Relaxed point defects in Cd4TeSeS2 (I-42m)

Each is one defect in a periodic cell, named by the atoms that it adds and removes. Nearby atoms may have rearranged, and its site needn't be the most stable one. Unless it was free, the lattice is the bulk crystal's, which may come from another functional.

Cd in place of one S atom (Cd25S11Se6Te6, charge +3, atomic moments summing to 0.5 μB), relaxed in r2SCAN+rVV10:
48
Lattice="3.0449 -9.1346 -6.0521 3.0449 9.1346 -6.0521 9.1346 -3.0449 6.0521" pbc="T T T"
S 6.119 -3.124 -9.077
Cd 4.909 1.72 -7.935
Cd 7.605 -4.672 -7.669
Cd 4.531 -1.729 -7.692
Cd 10.748 -1.503 -7.744
Cd 7.901 1.043 -7.407
Cd 4.204 5.171 -7.383
Te 3.077 3.009 -6.067
Se 6.147 -6.14 -6.047
Te 9.139 -3.012 -6.042
Se 5.971 -0.114 -6.048
Cd 13.253 -1.79 -4.771
Cd 5.158 -4.185 -4.749
Cd 10.641 -4.727 -4.456
Cd 10.683 1.561 -4.474
Cd 7.61 -7.553 -4.384
Cd 7.52 4.64 -4.409
Cd 4.61 7.5 -4.388
Cd 7.679 -1.408 -4.324
Cd 4.697 1.472 -4.276
S 6.143 -9.211 -3.109
S 9.171 -6.137 -2.982
S 3.047 0.067 -3.002
S 9.179 0.126 -3.03
S 6.146 3.063 -3.008
S 12.113 -3.11 -2.93
S 6.196 -2.915 -2.929
Cd 10.637 -7.782 -1.696
Cd 7.745 -4.528 -1.663
Cd 10.568 4.621 -1.676
Cd 4.509 -1.478 -1.633
Cd 10.445 -1.549 -1.648
Cd 7.714 1.641 -1.582
Cd 1.57 1.657 -1.648
Te 6.021 -6.013 -0.081
Se 9.053 -9.076 -0.047
Se 9.136 -3.058 -0.01
Se 3.096 -2.985 -0.011
Te 0.068 0.009 0.004
Te 6.119 0.043 -0.007
Se 9.212 3.107 -0.006
Te 12.076 -6.217 0.107
Cd 10.658 -4.386 1.635
Cd 7.656 -1.599 1.578
Cd 10.532 1.635 1.677
S 9.057 -5.941 2.91
S 6.078 -3.031 2.959
S 9.154 -0.038 2.95

Cd in place of one S atom (Cd25S11Se6Te6, charge -1, atomic moments summing to 0.5 μB), relaxed in r2SCAN+rVV10:
48
Lattice="3.0449 -9.1346 -6.0521 3.0449 9.1346 -6.0521 9.1346 -3.0449 6.0521" pbc="T T T"
S 6.061 -3.125 -9.062
S 9.237 -0.183 -9.127
Cd 5.877 2.604 -8.923
Cd 4.954 5.065 -8.099
Cd 10.776 -1.586 -7.706
Cd 4.619 -1.517 -7.689
Cd 7.669 1.08 -7.638
Cd 7.401 -4.725 -7.539
Te 3.344 3.195 -6.321
Te 9.14 -3.13 -6.051
Se 12.178 -0.08 -6.095
Te 3.035 -3.069 -6.033
Te 9.05 2.964 -6.038
Se 6.069 -0.162 -5.924
Se 5.787 -5.894 -5.792
Cd 4.615 1.506 -4.475
Cd 10.787 1.455 -4.462
Cd 7.346 -7.459 -4.41
Cd 10.57 -4.872 -4.409
Cd 13.327 -1.804 -4.426
Cd 7.465 4.587 -4.418
Cd 4.53 7.532 -4.373
Cd 7.648 -1.521 -4.333
Cd 4.26 -4.317 -3.788
S 11.947 -3.316 -2.962
S 9.211 0.023 -3.029
S 3.051 0.094 -2.995
S 6.01 3.053 -2.963
S 9.011 -6.196 -2.923
S 6.182 -2.935 -2.846
Cd 7.689 1.576 -1.694
Cd 10.556 4.479 -1.669
Cd 10.623 -7.735 -1.642
Cd 10.697 -1.523 -1.611
Cd 7.668 -4.533 -1.507
Cd 4.53 -1.457 -1.537
Cd 1.608 1.668 -1.537
Te 12.144 6.056 -0.05
Se 9.129 -2.92 -0.012
Se 9.154 2.989 -0.008
Se 3.046 -2.947 0.068
Te 6.079 0.163 0.087
Cd 10.733 1.482 1.491
Cd 10.633 -4.377 1.566
Cd 7.646 -1.533 1.66
S 9.087 -5.949 2.892
S 6.097 -3.107 2.946
S 9.207 0.016 2.978

Cd in place of one S atom (Cd25S11Se6Te6, charge -3, atomic moments summing to 0.5 μB), relaxed in r2SCAN+rVV10:
48
Lattice="3.0449 -9.1346 -6.0521 3.0449 9.1346 -6.0521 9.1346 -3.0449 6.0521" pbc="T T T"
Cd 5.143 2.542 -10.224
S 6.078 -2.989 -9.103
Cd 4.868 4.607 -8.365
Cd 7.583 -4.578 -7.766
Cd 4.58 -1.48 -7.651
Cd 10.756 -1.448 -7.698
Cd 5.367 1.6 -7.616
Se 6.092 -5.97 -6.159
Se 5.91 5.948 -6.19
Te 8.907 2.777 -6.112
Te 3.073 -3.133 -6.03
Te 9.153 -3.033 -6.035
Se 12.226 -0.078 -6.013
Te 3.117 3.152 -6.032
Te 14.988 -2.827 -5.854
Se 5.945 -0.219 -5.678
Cd 7.546 -7.492 -4.566
Cd 4.563 7.57 -4.583
Cd 10.767 1.497 -4.465
Cd 7.52 4.63 -4.55
Cd 10.705 -4.595 -4.279
Cd 7.653 -1.55 -4.193
Cd 4.499 1.444 -4.244
Cd 4.464 -4.828 -4.101
S 6.255 -9.307 -3.268
S 9.053 -6.091 -3.013
S 12.218 -3.014 -3.027
S 9.255 0.003 -2.965
S 6.12 3.054 -3.04
S 12.027 3.177 -3.004
S 6.09 -3.113 -2.936
S 2.907 -0.036 -2.916
Cd 4.807 -7.23 -2.722
Cd 7.743 1.607 -1.679
Cd 10.496 -7.677 -1.618
Cd 4.431 -1.677 -1.616
Cd 10.693 -1.619 -1.561
Cd 10.541 4.637 -1.555
Cd 7.533 -4.644 -1.478
Cd 1.49 1.568 -1.507
Te 6.111 -0.016 -0.093
Se 9.108 -3.078 -0.009
Se 9.098 3.077 0.056
Cd 10.572 -4.565 1.624
Cd 7.661 -1.593 1.632
Cd 10.564 1.587 1.685
S 6.037 -3.07 2.946
S 9.083 -0.005 3.043

Cd in place of one Se atom (Cd25S12Se5Te6, charge +2), relaxed in r2SCAN+rVV10:
48
Lattice="3.0449 -9.1346 -6.0521 3.0449 9.1346 -6.0521 9.1346 -3.0449 6.0521" pbc="T T T"
S 6.149 -3.126 -9.166
Cd 4.365 -1.713 -8.256
Cd 7.757 1.67 -8.033
Cd 10.764 -1.442 -7.659
Cd 4.613 4.632 -7.672
Cd 7.524 -4.599 -7.587
Se 6.083 -6.119 -6.035
Te 9.01 -2.861 -6.027
Te 3.207 2.877 -6.03
Te 9.012 2.941 -5.971
Se 6.074 6.046 -6.035
Cd 5.132 -0.958 -5.365
Cd 7.608 -7.572 -4.452
Cd 10.584 -4.575 -4.502
Cd 13.636 -1.442 -4.498
Cd 4.644 7.558 -4.464
Cd 4.655 -4.627 -4.444
Cd 10.756 1.432 -4.407
Cd 7.527 4.67 -4.362
Cd 4.742 1.538 -4.151
Cd 7.624 -1.375 -4.137
S 6.127 -9.174 -3.069
S 3 -6.052 -3.09
S 12.093 -2.971 -3.123
S 9.104 -6.053 -3.034
S 6.06 -3.074 -2.968
S 3.038 -0.026 -2.982
S 12.171 3.02 -3.007
S 9.127 6.083 -2.989
S 9.234 0.052 -2.888
S 6.154 3.122 -2.867
Cd 10.581 -7.682 -1.773
Cd 7.601 -4.606 -1.551
Cd 4.475 -1.609 -1.562
Cd 1.554 1.597 -1.624
Cd 10.573 4.479 -1.637
Cd 10.585 -1.649 -1.526
Cd 7.738 1.622 -1.534
Se 9.178 -9.058 -0.044
Te 12.192 -6.016 -0.032
Se 9.069 -3.098 0.025
Te 6.127 -0.028 -0.012
Te 12.169 6.074 -0.015
Se 9.166 3.084 0.097
Cd 10.662 1.46 1.526
Cd 10.521 -4.474 1.7
Cd 7.661 -1.603 1.68
S 9.165 0.004 2.994

Cd in place of one Se atom (Cd25S12Se5Te6, charge +4), relaxed in r2SCAN+rVV10:
48
Lattice="3.0449 -9.1346 -6.0521 3.0449 9.1346 -6.0521 9.1346 -3.0449 6.0521" pbc="T T T"
S 6.146 -3.103 -9.198
Cd 4.336 -1.71 -8.339
Cd 7.792 1.696 -8.091
Cd 4.647 4.644 -7.751
Cd 10.836 -1.363 -7.684
Cd 7.56 -4.47 -7.603
Se 6.175 -6.11 -6.131
Te 9.012 -2.727 -6.076
Te 3.279 2.876 -6.083
Te 8.962 2.936 -5.966
Se 6.016 5.993 -6
Cd 4.591 -4.79 -4.592
Cd 10.587 -4.498 -4.612
Cd 13.673 -1.466 -4.589
Cd 7.59 -7.567 -4.465
Cd 4.534 -1.557 -4.45
Cd 10.775 1.434 -4.479
Cd 4.658 7.582 -4.444
Cd 7.536 4.697 -4.342
Cd 4.435 1.858 -3.857
Cd 7.925 -1.681 -3.816
S 12.112 -2.944 -3.202
S 6.155 -9.159 -3.09
S 2.999 -6.072 -3.134
S 9.114 -5.995 -3.132
S 5.973 -3.037 -2.983
S 3.085 -0.098 -2.98
S 12.16 3.008 -3.032
S 9.133 6.1 -2.99
S 9.313 0.093 -2.869
S 6.194 3.176 -2.808
Cd 10.508 -7.758 -2.011
Cd 10.576 4.485 -1.673
Cd 10.687 -1.646 -1.556
Cd 1.432 1.737 -1.57
Cd 7.707 -4.77 -1.454
Cd 7.803 1.654 -1.55
Cd 4.507 -1.587 -1.245
Te 12.143 -6.047 -0.156
Se 9.266 -8.996 -0.092
Se 9.061 -3.034 -0.063
Te 0.041 -0.051 -0.077
Te 6.221 0.054 0.03
Se 9.189 3.13 0.077
Cd 10.726 1.504 1.421
Cd 10.374 -4.511 1.603
Cd 7.659 -1.642 1.677
S 9.211 0.022 2.869

Cd in place of one Se atom (Cd25S12Se5Te6, charge +3, atomic moments summing to 0.5 μB), relaxed in r2SCAN+rVV10:
48
Lattice="3.0449 -9.1346 -6.0521 3.0449 9.1346 -6.0521 9.1346 -3.0449 6.0521" pbc="T T T"
S 6.139 -3.093 -9.166
Cd 4.357 -1.694 -8.236
Cd 7.78 1.682 -8.066
Cd 10.807 -1.389 -7.688
Cd 4.619 4.616 -7.712
Cd 7.537 -4.551 -7.614
Se 6.123 -6.108 -6.078
Te 9.029 -2.809 -6.078
Te 3.207 2.874 -6.058
Te 9 2.948 -5.985
Se 6.019 5.991 -5.996
Cd 4.889 -1.193 -4.768
Cd 13.661 -1.466 -4.563
Cd 7.615 -7.555 -4.463
Cd 4.625 -4.71 -4.489
Cd 10.598 -4.531 -4.546
Cd 10.759 1.425 -4.455
Cd 4.641 7.581 -4.454
Cd 7.542 4.673 -4.35
Cd 4.62 1.66 -4.062
Cd 7.742 -1.499 -4.05
S 12.117 -2.958 -3.157
S 6.147 -9.158 -3.094
S 2.992 -6.079 -3.112
S 9.116 -6.012 -3.073
S 5.984 -3.057 -2.982
S 3.058 -0.105 -2.987
S 12.153 2.996 -3.017
S 9.134 6.094 -2.996
S 9.258 0.066 -2.897
S 6.171 3.132 -2.849
Cd 10.575 -7.684 -1.865
Cd 10.572 4.478 -1.659
Cd 10.612 -1.66 -1.557
Cd 1.543 1.649 -1.635
Cd 7.625 -4.638 -1.542
Cd 7.765 1.628 -1.539
Cd 4.459 -1.635 -1.393
Se 9.23 -9.024 -0.073
Te 12.195 -6.008 -0.037
Se 9.061 -3.072 -0.009
Te 6.154 -0.004 -0.004
Se 9.173 3.104 0.081
Cd 10.69 1.501 1.495
Cd 10.436 -4.505 1.668
Cd 7.662 -1.606 1.678
S 9.192 0.02 2.947
Te 9.164 -3.073 5.978

Cd in place of one Te atom (Cd25S12Se6Te5, charge +2), relaxed in r2SCAN+rVV10:
48
Lattice="3.0449 -9.1346 -6.0521 3.0449 9.1346 -6.0521 9.1346 -3.0449 6.0521" pbc="T T T"
S 6.052 -3.037 -9.078
S 9.14 0.034 -9.036
Cd 10.695 -1.481 -7.653
Cd 7.504 -4.669 -7.64
Cd 4.625 -1.454 -7.615
Cd 7.558 1.467 -7.619
Cd 4.632 4.628 -7.639
Se 6.013 -6.144 -6.007
Te 3.042 -3.069 -6.043
Te 9.086 -3.044 -6.046
Se 6.1 -0.003 -6.021
Te 3.06 3.011 -6.041
Te 9.145 3.066 -6.008
Cd 14.28 -3.977 -5.294
Cd 10.765 1.412 -4.472
Cd 7.559 -7.563 -4.407
Cd 4.629 -4.592 -4.376
Cd 10.634 -4.613 -4.388
Cd 7.55 -1.442 -4.366
Cd 4.66 1.441 -4.381
Cd 7.48 4.656 -4.449
Cd 13.66 -1.35 -4.296
Cd 4.711 7.556 -4.287
S 3.087 -6.077 -2.975
S 9.121 -6.109 -3.014
S 12.208 -3.065 -3.042
S 6.093 -3.038 -3.004
S 3.039 -0.038 -3.004
S 9.172 0.026 -3.033
S 6.074 3.077 -3.009
Cd 10.432 4.339 -2.007
Cd 1.755 1.744 -1.853
Cd 7.693 1.609 -1.684
Cd 10.59 -7.657 -1.635
Cd 7.666 -4.513 -1.64
Cd 4.561 -1.571 -1.605
Cd 10.584 -1.578 -1.647
Se 9.212 -9.214 -0.016
Se 9.147 -3.055 -0.03
Se 2.989 -2.95 0.002
Te 6.129 0.056 -0.007
Se 9.192 3.125 0.018
Cd 10.609 -4.487 1.592
Cd 7.687 -1.599 1.569
Cd 10.591 1.521 1.632
S 9.192 -6.113 2.992
S 6.064 -2.996 2.984
S 9.095 -0.033 3.033

Cd in place of one Te atom (Cd25S12Se6Te5, charge +4), relaxed in r2SCAN+rVV10:
48
Lattice="3.0449 -9.1346 -6.0521 3.0449 9.1346 -6.0521 9.1346 -3.0449 6.0521" pbc="T T T"
S 6.032 -2.99 -9.112
Cd 10.785 -1.437 -7.675
Cd 4.681 4.741 -7.667
Cd 7.619 1.523 -7.624
Cd 7.631 -4.856 -7.523
Cd 4.706 -1.423 -7.367
Te 9.052 -2.952 -6.146
Te 3.169 3.005 -6.14
Se 5.967 -6.146 -5.996
Se 6.194 0.102 -5.969
Cd 10.843 1.453 -4.574
Cd 7.483 4.715 -4.552
Cd 7.58 -7.547 -4.46
Cd 13.637 -4.666 -4.485
Cd 10.437 -4.589 -4.475
Cd 4.646 -4.537 -4.369
Cd 7.54 -1.459 -4.356
Cd 4.62 1.424 -4.369
Cd 13.484 -1.096 -4.068
Cd 4.971 7.365 -4.02
S 9.24 0.035 -3.154
S 12.291 -3.089 -3.073
S 6.081 3.116 -3.109
S 6.163 -9.042 -2.964
S 9.108 -6.099 -3.026
S 6.101 -3.007 -2.996
S 3.047 -0.036 -3.003
S 3.136 -6.015 -2.941
Cd 10.323 4.241 -2.141
Cd 7.616 1.506 -1.933
Cd 1.79 1.778 -1.904
Cd 10.629 -7.619 -1.701
Cd 7.665 -4.493 -1.666
Cd 4.625 -1.493 -1.6
Cd 10.468 -1.452 -1.571
Se 9.3 -9.202 -0.057
Se 9.175 -3.077 -0.061
Se 9.119 3.091 -0.059
Te 12.161 -6.122 0.011
Te 6.137 -6.023 0.043
Se 2.994 -2.84 -0.028
Te 6.219 0.117 -0.021
Cd 7.688 -1.648 1.528
Cd 10.509 1.287 1.466
Cd 10.626 -4.47 1.594
S 6.054 -2.993 2.948
S 9.195 -6.094 2.966
S 9.074 -0.068 3.011

Cd in place of one Te atom (Cd25S12Se6Te5, charge -2), relaxed in r2SCAN+rVV10:
48
Lattice="3.0449 -9.1346 -6.0521 3.0449 9.1346 -6.0521 9.1346 -3.0449 6.0521" pbc="T T T"
Cd 7.238 -1.065 -10.111
S 6.086 -3.085 -9.006
S 9.249 0.021 -8.919
S 6.136 3.087 -8.927
Cd 4.641 4.758 -7.67
Cd 7.489 -4.733 -7.604
Cd 4.589 -1.547 -7.605
Cd 10.817 -1.506 -7.568
Cd 7.671 1.528 -7.589
Se 5.957 -6.242 -6.097
Se 6.158 -0.041 -6.081
Te 3.056 3.092 -6.071
Te 9.123 -3.104 -6.003
Se 12.506 -0.347 -5.883
Te 9.16 3.095 -5.86
Se 5.744 6.446 -5.947
Cd 10.885 1.251 -4.517
Cd 4.724 1.499 -4.494
Cd 7.307 4.833 -4.535
Cd 7.512 -7.559 -4.425
Cd 4.679 -4.712 -4.382
Cd 10.75 -4.715 -4.379
Cd 7.536 -1.507 -4.351
Cd 14.135 -1.964 -4.073
S 3.152 -0.025 -3.216
S 9.159 0.003 -3.059
S 6.085 3.112 -3.065
S 9.135 -6.16 -2.986
S 6.036 -3.062 -2.96
S 12.136 -3.111 -2.923
Cd 1.467 1.49 -1.95
Cd 10.671 4.676 -1.927
Cd 7.76 1.697 -1.691
Cd 10.531 -7.833 -1.612
Cd 7.64 -4.574 -1.641
Cd 4.387 -1.584 -1.612
Cd 10.578 -1.566 -1.619
Te 6.067 0.091 -0.135
Se 9.221 3.23 -0.134
Te 12.151 -6.226 0.019
Se 9.094 -3.047 -0.024
Cd 7.612 -1.506 1.54
Cd 10.587 1.74 1.54
Cd 10.607 -4.515 1.573
S 9.09 0.13 2.834
S 9.145 -6.154 2.892
S 5.973 -2.959 2.851
Cd 9.171 -3.039 5.757

Cd in place of one Te atom (Cd25S12Se6Te5, charge +1, atomic moments summing to 0.4 μB), relaxed in r2SCAN+rVV10:
48
Lattice="3.0449 -9.1346 -6.0521 3.0449 9.1346 -6.0521 9.1346 -3.0449 6.0521" pbc="T T T"
Cd 7.608 -1.488 -10.17
S 6.043 -3.106 -9.02
S 9.188 0.033 -8.94
S 6.13 3.072 -8.943
Cd 7.444 -4.759 -7.619
Cd 4.613 -1.496 -7.637
Cd 10.71 -1.547 -7.59
Cd 7.575 1.465 -7.554
Cd 4.604 4.673 -7.603
Se 5.91 -6.273 -6.049
Te 9.043 -3.122 -6.019
Se 12.321 -0.184 -5.993
Se 6.077 -0.039 -6.011
Te 3.043 3.006 -6.026
Se 5.921 6.283 -5.976
Te 9.147 3.077 -5.947
Cd 10.757 1.337 -4.464
Cd 7.391 4.676 -4.457
Cd 7.535 -7.59 -4.413
Cd 4.615 -4.661 -4.391
Cd 10.708 -4.68 -4.437
Cd 4.636 1.428 -4.373
Cd 7.521 -1.488 -4.349
Cd 13.693 -1.476 -4.13
S 9.122 -6.129 -3.028
S 6.051 -3.084 -2.987
S 12.155 -3.111 -2.994
S 3.025 -0.075 -3.039
S 9.14 -0.014 -3.021
S 6.06 3.05 -3.003
Cd 1.529 1.568 -1.873
Cd 10.632 4.579 -1.929
Cd 7.778 1.684 -1.655
Cd 10.551 -7.711 -1.623
Cd 7.668 -4.544 -1.637
Cd 4.512 -1.597 -1.59
Cd 10.576 -1.601 -1.627
Te 6.117 0.085 -0.071
Se 9.282 3.205 -0.068
Te 12.162 -6.154 0.006
Se 9.116 -3.063 -0.007
Cd 12.135 6.026 0.009
Cd 10.574 -4.545 1.593
Cd 7.617 -1.577 1.557
Cd 10.576 1.603 1.584
S 6.001 -2.998 2.938
S 9.154 -6.164 2.971
S 9.066 0.017 2.954

Cd in place of one Te atom (Cd25S12Se6Te5, charge +3, atomic moments summing to 0.5 μB), relaxed in r2SCAN+rVV10:
48
Lattice="3.0449 -9.1346 -6.0521 3.0449 9.1346 -6.0521 9.1346 -3.0449 6.0521" pbc="T T T"
S 5.992 -2.999 -9.118
Cd 10.716 -1.462 -7.681
Cd 4.664 4.662 -7.67
Cd 7.54 -4.701 -7.631
Cd 7.587 1.479 -7.616
Cd 4.622 -1.472 -7.479
Te 9.076 -3.011 -6.085
Te 3.103 3.017 -6.086
Se 6.004 -6.12 -6.024
Se 6.13 0.023 -6.01
Cd 14.007 -4.268 -4.854
Cd 7.564 -7.552 -4.453
Cd 10.805 1.449 -4.494
Cd 7.499 4.691 -4.485
Cd 4.642 -4.577 -4.369
Cd 10.533 -4.624 -4.404
Cd 7.549 -1.446 -4.363
Cd 4.655 1.444 -4.39
Cd 13.593 -1.267 -4.233
Cd 4.804 7.48 -4.218
S 12.255 -3.129 -3.075
S 9.206 0.032 -3.08
S 6.081 3.108 -3.053
S 6.11 -9.077 -3.003
S 3.109 -6.077 -2.974
S 9.095 -6.12 -3.008
S 6.097 -3.023 -3.005
S 3.051 -0.025 -3.015
Cd 10.396 4.321 -2.003
Cd 1.78 1.763 -1.88
Cd 7.685 1.594 -1.79
Cd 10.593 -7.657 -1.661
Cd 7.656 -4.503 -1.646
Cd 4.598 -1.52 -1.615
Cd 10.57 -1.538 -1.644
Se 9.175 -3.061 -0.065
Se 9.222 -9.212 -0.032
Te 6.115 -6.055 0.045
Te 12.138 -6.144 0.037
Se 3.008 -2.911 -0.029
Te 6.186 0.093 -0.022
Se 9.179 3.122 0.037
Cd 7.696 -1.625 1.535
Cd 10.607 -4.466 1.603
Cd 10.566 1.418 1.601
S 9.188 -6.083 3.006
S 6.079 -2.99 2.978
S 9.08 -0.06 3.03

Cd in place of one Te atom (Cd25S12Se6Te5, charge -1, atomic moments summing to 0.5 μB), relaxed in r2SCAN+rVV10:
48
Lattice="3.0449 -9.1346 -6.0521 3.0449 9.1346 -6.0521 9.1346 -3.0449 6.0521" pbc="T T T"
Cd 7.244 -1.059 -10.095
S 6.08 -3.083 -9.008
S 9.249 0.038 -8.913
S 6.146 3.096 -8.914
Cd 4.644 4.762 -7.651
Cd 7.483 -4.732 -7.618
Cd 4.587 -1.547 -7.597
Cd 10.805 -1.504 -7.557
Cd 7.672 1.538 -7.565
Se 5.946 -6.254 -6.106
Se 6.149 -0.039 -6.073
Te 3.059 3.083 -6.071
Te 9.101 -3.11 -6.006
Se 12.512 -0.36 -5.888
Te 9.171 3.102 -5.852
Se 5.746 6.465 -5.943
Cd 10.886 1.239 -4.528
Cd 4.716 1.495 -4.486
Cd 7.302 4.834 -4.545
Cd 7.522 -7.568 -4.438
Cd 4.666 -4.71 -4.392
Cd 10.74 -4.705 -4.39
Cd 7.528 -1.505 -4.352
Cd 14.147 -1.949 -4.046
S 3.132 -0.027 -3.195
S 9.157 0.003 -3.062
S 6.088 3.112 -3.065
S 9.132 -6.163 -2.995
S 6.039 -3.076 -2.967
S 12.14 -3.119 -2.933
Cd 1.473 1.5 -1.966
Cd 10.66 4.661 -1.976
Cd 7.775 1.708 -1.7
Cd 10.534 -7.826 -1.601
Cd 7.651 -4.57 -1.629
Cd 4.404 -1.591 -1.607
Cd 10.585 -1.564 -1.628
Te 6.083 0.1 -0.146
Se 9.241 3.237 -0.128
Te 12.146 -6.218 0.023
Se 9.105 -3.04 -0.024
Cd 7.609 -1.508 1.528
Cd 10.598 1.722 1.538
Cd 10.597 -4.519 1.572
S 9.091 0.113 2.846
S 9.145 -6.164 2.894
S 5.967 -2.951 2.853
Cd 9.147 -3.054 5.759

One interstitial Cd atom (Cd49S24Se12Te12, charge +2), relaxed in r2SCAN+rVV10:
97
Lattice="-9.1346 -9.1346 -6.0521 9.1346 -9.1346 -6.0521 6.0898 -6.0898 12.1041" pbc="T T T"
Cd -1.596 -16.636 -10.5
S -0.006 -15.179 -9.118
Cd 1.294 -16.962 -7.911
Cd 4.631 -13.627 -7.838
Cd -1.484 -13.643 -7.693
Te 2.948 -15.31 -6.148
Se -0.024 -12.16 -6.073
Se 0.016 -18.245 -6.033
Te -3.039 -15.217 -6.031
Se 6.137 -12.131 -6.041
Te 9.107 -9.152 -6.038
Cd 4.569 -13.689 -4.581
Cd -7.504 -10.729 -4.458
Cd -4.632 -7.528 -4.462
Cd 4.578 -16.981 -4.435
Cd 1.278 -13.687 -4.425
Cd 7.783 -13.595 -4.399
Cd -1.491 -10.718 -4.421
Cd 4.681 -10.483 -4.393
Cd 1.445 -7.524 -4.418
S -6.064 -9.133 -3.063
S -0.006 -9.138 -3.06
S -3.037 -6.099 -3.05
S 3.007 -18.301 -2.996
S -0.04 -15.26 -2.986
S 6.031 -15.179 -3.049
S -3.053 -12.179 -3.031
S 3.08 -12.229 -3.045
S 9.208 -12.127 -2.971
S 6.144 -9.058 -2.962
S 3.041 -6.093 -3.04
Cd 4.514 -19.888 -1.65
Cd -4.505 -10.603 -1.653
Cd -1.589 -7.692 -1.669
Cd 1.599 -4.502 -1.661
Cd 1.547 -16.72 -1.619
Cd 7.727 -16.733 -1.632
Cd -1.636 -13.771 -1.628
Cd 7.699 -10.575 -1.617
Cd 1.532 -10.54 -1.612
Cd 4.485 -7.624 -1.613
Cd 4.482 -13.778 -1.362
Te 6.055 -18.241 -0.03
Se 9.106 -15.194 -0.032
Te -6.08 -12.166 0.006
Te 0.014 -12.215 -0.023
Se -3.022 -9.157 -0.021
Se 3.066 -9.152 -0.017
Te 0.026 -6.122 -0.032
Se 3.055 -3.065 -0.02
Se 2.967 -15.286 0.072
Te 6.125 -12.127 0.057
Cd 7.672 -19.823 1.581
Cd -1.584 -16.683 1.63
Cd 10.571 -16.665 1.585
Cd -4.499 -13.755 1.634
Cd -1.57 -10.63 1.62
Cd 10.575 -10.623 1.642
Cd 1.616 -7.691 1.631
Cd 4.496 -4.5 1.646
Cd 4.493 -16.704 1.682
Cd 1.551 -13.767 1.698
Cd 7.674 -13.778 1.663
Cd 4.479 -10.583 1.682
Cd 7.641 -7.695 1.655
S 3.031 -18.287 3.031
S 9.119 -18.246 2.994
S -0.034 -15.235 3.046
S 6.078 -15.225 3.021
S 12.141 -15.208 2.992
S -3.036 -12.187 3.019
S 3.027 -12.178 3.03
S 9.123 -12.185 3.026
S -0.003 -9.137 2.982
S 6.077 -9.139 3.042
S 3.05 -6.1 3.014
Cd 1.449 -16.815 4.396
Cd 7.528 -16.812 4.387
Cd -1.486 -13.653 4.424
Cd 4.614 -13.639 4.4
Cd 10.714 -13.624 4.405
Cd 1.438 -10.716 4.4
Cd 7.528 -10.738 4.405
Cd 4.629 -7.545 4.415
Cd 1.513 -4.649 4.427
Te 3.032 -15.228 6.033
Te 9.104 -15.207 6.027
Se -0.021 -12.174 6.031
Se 6.073 -12.192 6.036
Se 12.162 -12.168 6.035
Te 3.025 -9.133 6.034
Te 9.102 -9.167 6.06
Se 6.072 -6.099 6.065
Cd 4.624 -10.723 7.648
Cd 10.714 -10.722 7.689
S 6.087 -9.161 9.054
Cd 4.581 -7.582 10.304

One Cd vacancy (Cd47S24Se12Te12, charge -2), relaxed in r2SCAN+rVV10:
95
Lattice="-9.1346 -9.1346 -6.0521 9.1346 -9.1346 -6.0521 6.0898 -6.0898 12.1041" pbc="T T T"
Cd -1.515 -16.6 -10.385
S 0.015 -15.246 -8.969
Cd -1.456 -13.647 -7.761
Cd 4.48 -13.782 -7.57
Te 2.743 -15.528 -6.358
Se 0.201 -18.077 -6.178
Se -0.005 -12.202 -6.054
Se 6.041 -12.23 -6.076
Te 3.043 -9.152 -6.06
Te 3.038 -21.286 -6.043
Te -3.021 -15.234 -6.045
Te 9.115 -9.154 -6.01
Te -3.064 -9.116 -6.038
Cd 4.488 -16.687 -4.578
Cd 1.58 -13.784 -4.583
Cd 7.549 -13.598 -4.399
Cd -1.456 -10.744 -4.437
Cd 4.668 -10.724 -4.402
Cd 1.457 -7.558 -4.421
Cd -7.47 -10.644 -4.322
Cd -4.714 -7.616 -4.317
S 3.044 -18.268 -3.073
S 0.014 -15.237 -3.073
S 6.055 -15.232 -3.094
S 3.034 -12.218 -3.096
S -3.028 -12.214 -3.038
S 9.133 -12.157 -3.023
S -0.008 -9.14 -3.033
S 6.113 -9.136 -3.032
S -3.069 -6.094 -3.014
S 3.047 -6.095 -3.036
S -6.119 -9.111 -2.908
Cd 4.479 -19.828 -1.671
Cd 1.602 -16.683 -1.697
Cd 7.634 -16.672 -1.683
Cd -1.557 -13.808 -1.684
Cd 4.513 -13.757 -1.68
Cd -4.513 -10.585 -1.713
Cd 1.593 -10.639 -1.694
Cd 7.817 -10.45 -1.564
Cd -1.623 -7.696 -1.642
Cd 4.539 -7.677 -1.645
Cd 1.589 -4.506 -1.638
Te 6.122 -12.146 -0.062
Se 3.058 -21.325 -0.014
Te 0 -18.255 -0.02
Te 6.104 -18.287 -0.009
Se 3.045 -15.214 -0.022
Se 9.122 -15.237 -0.024
Te -0.012 -12.182 -0.012
Se 3.034 -9.156 -0.037
Se -3.071 -9.144 0.005
Te -0.018 -6.092 -0.005
Se 3.02 -3.032 0.004
Cd 4.502 -16.693 1.612
Cd 1.578 -13.772 1.631
Cd 7.66 -13.758 1.607
Cd -1.616 -10.586 1.631
Cd 4.51 -10.614 1.607
Cd 10.484 -10.518 1.565
Cd 7.76 -7.784 1.558
Cd 1.583 -7.692 1.619
Cd 4.499 -4.518 1.615
Cd 7.596 -19.926 1.729
Cd 10.557 -16.706 1.651
S 9.127 -18.289 3.031
S 3.007 -18.242 3.008
S -0.021 -15.212 3.028
S 6.086 -15.223 3.009
S 12.164 -15.243 3.022
S -3.051 -12.19 3.031
S 3.038 -12.178 3.018
S 9.123 -12.184 3.01
S -0.002 -9.142 3.02
S 6.083 -9.143 3
S 3.026 -6.097 3.02
Cd 1.442 -16.797 4.425
Cd 7.53 -16.843 4.403
Cd 4.623 -13.647 4.41
Cd 10.716 -13.633 4.405
Cd 1.424 -10.748 4.431
Cd 7.539 -10.724 4.398
Cd 4.629 -7.557 4.391
Cd 1.459 -4.601 4.416
Cd -1.487 -13.642 4.458
Te 3.036 -9.138 6.044
Se 6.088 -6.093 6.039
Se -0.014 -12.188 6.085
Se 6.079 -12.171 6.057
Cd 4.593 -10.737 7.721
Cd 10.724 -10.728 7.664
Cd 7.535 -7.552 7.693
Cd 4.608 -4.632 7.684
S 6.078 -9.14 9.078
Cd 4.479 -7.69 10.495
